Relaxed point defects in Te5Sr3Ca4Sb4Cd4 (R-3m)

Each is one defect in a periodic cell, named by the atoms that it adds and removes. Nearby atoms may have rearranged, and its site needn't be the most stable one. Unless it was free, the lattice is the bulk crystal's, which may come from another functional.

One Te vacancy (Ca28Cd28Sb28Sr21Te34), relaxed in r2SCAN+rVV10:
139
Lattice="2.3203 -12.0565 0 -9.2811 -8.0376 0 -4.6405 2.6792 -33.9912" pbc="T T T"
Sr -11.601 -12.057 -32.042
Sr -6.961 -12.056 -32.041
Sr -9.281 -8.038 -32.042
Sr -4.64 -8.038 -32.042
Sr -11.601 -4.019 -32.042
Sr -6.961 -4.019 -32.042
Sr -4.641 0 -32.041
Te -11.602 -14.736 -30.08
Te -9.281 -10.717 -30.08
Te -4.641 -10.717 -30.08
Te -11.601 -6.698 -30.08
Te -6.961 -6.698 -30.08
Te -9.28 -2.679 -30.08
Te -4.641 -2.68 -30.08
Ca -9.281 -13.396 -28.314
Ca -11.601 -9.377 -28.314
Ca -6.961 -9.377 -28.314
Ca -2.32 -9.377 -28.314
Ca -9.28 -5.358 -28.313
Ca -4.641 -5.358 -28.313
Ca -6.961 -1.341 -28.312
Sb -9.28 -16.076 -26.507
Sb -11.601 -12.056 -26.505
Sb -6.961 -12.057 -26.505
Sb -9.281 -8.038 -26.505
Sb -4.64 -8.037 -26.507
Sb -6.961 -4.019 -26.5
Sb -4.641 0 -26.506
Cd -6.962 -14.735 -25.483
Cd -9.281 -10.717 -25.485
Cd -4.641 -10.716 -25.484
Cd -11.602 -6.699 -25.484
Cd -6.96 -6.7 -25.482
Cd -2.319 -6.699 -25.484
Cd -4.639 -2.678 -25.482
Cd -9.281 -16.08 -23.533
Cd -6.962 -12.058 -23.532
Cd -9.279 -8.037 -23.532
Cd -4.637 -8.035 -23.533
Cd -6.961 -4.019 -23.526
Cd -2.321 -4.017 -23.532
Cd -4.645 0.002 -23.533
Sb -6.962 -14.737 -22.51
Sb -9.281 -10.717 -22.511
Sb -4.645 -10.714 -22.513
Sb -11.602 -6.703 -22.513
Sb -6.959 -6.699 -22.509
Sb -2.316 -6.696 -22.513
Sb -4.641 -2.678 -22.509
Ca -9.273 -13.392 -20.698
Ca -4.64 -13.391 -20.704
Ca -6.969 -9.372 -20.698
Ca -2.32 -9.377 -20.713
Ca -9.286 -5.361 -20.704
Ca -4.636 -5.361 -20.704
Ca -2.32 -1.349 -20.698
Te -9.287 -16.076 -18.938
Te -2.318 -12.051 -18.939
Te -6.94 -12.041 -18.927
Te -9.305 -8.027 -18.927
Te -4.637 -8.042 -18.939
Te -6.961 -4.019 -18.948
Te -2.317 -4.045 -18.927
Sr -6.958 -14.73 -16.993
Sr -9.281 -10.717 -16.991
Sr -6.967 -6.699 -16.993
Sr -4.637 -2.684 -16.993
Sr -4.595 -10.694 -16.95
Sr -0.043 -10.689 -16.95
Sr -2.323 -6.749 -16.95
Te -9.288 -13.401 -15.035
Te -4.633 -13.392 -15.034
Te -6.953 -9.381 -15.035
Te -9.288 -5.354 -15.034
Te -4.641 -5.367 -15.034
Te -2.321 -1.331 -15.035
Ca -9.316 -16.091 -13.3
Ca -6.966 -12.062 -13.278
Ca -2.317 -12.018 -13.3
Ca -4.609 -8.06 -13.3
Ca -9.273 -8.039 -13.278
Ca -6.961 -4.019 -13.28
Ca -2.323 -4.011 -13.278
Sb -6.975 -14.745 -11.491
Sb -9.281 -10.717 -11.473
Sb -4.631 -10.716 -11.496
Sb -0.005 -10.708 -11.496
Sb -6.945 -6.705 -11.491
Sb -2.325 -6.707 -11.496
Sb -4.642 -2.662 -11.491
Cd -6.949 -17.424 -10.473
Cd -9.287 -13.402 -10.466
Cd -4.654 -13.402 -10.473
Cd -6.952 -9.379 -10.466
Cd -4.639 -5.344 -10.473
Cd -2.323 -1.331 -10.466
Cd -2.32 -9.377 -10.448
Cd -6.965 -14.739 -8.522
Cd -9.281 -10.717 -8.508
Cd -4.64 -10.72 -8.512
Cd 0.002 -10.716 -8.512
Cd -6.956 -6.7 -8.522
Cd -2.323 -6.697 -8.512
Cd -4.641 -2.674 -8.522
Sb -6.958 -17.417 -7.498
Sb -4.644 -13.398 -7.497
Sb -6.958 -9.378 -7.493
Sb -2.32 -9.377 -7.489
Sb -4.64 -5.354 -7.498
Sb -0.002 -5.36 -7.493
Sb -2.321 -1.337 -7.493
Ca -4.641 -16.075 -5.689
Ca -6.96 -12.058 -5.685
Ca -2.322 -12.06 -5.685
Ca -9.28 -8.037 -5.685
Ca -4.643 -8.034 -5.685
Ca 0.004 -8.038 -5.685
Ca -2.322 -4.019 -5.685
Te -6.96 -14.736 -3.92
Te -2.321 -14.736 -3.92
Te -4.641 -10.717 -3.92
Te 0 -10.717 -3.92
Te -6.961 -6.698 -3.92
Te -2.32 -6.698 -3.92
Te 0 -2.679 -3.922
Sr -6.961 -17.415 -1.957
Sr -4.641 -13.396 -1.957
Sr 0 -13.396 -1.958
Sr -6.961 -9.378 -1.958
Sr -2.32 -9.377 -1.959
Sr -4.64 -5.358 -1.957
Sr 0 -5.358 -1.958
Te -4.641 -16.075 -0.004
Te -6.961 -12.056 -0.004
Te -2.32 -12.057 -0.005
Te -4.64 -8.038 -0.005
Te 0 -8.038 -0.005
Te -2.32 -4.018 -0.004
Te 0 -0.001 -0.005
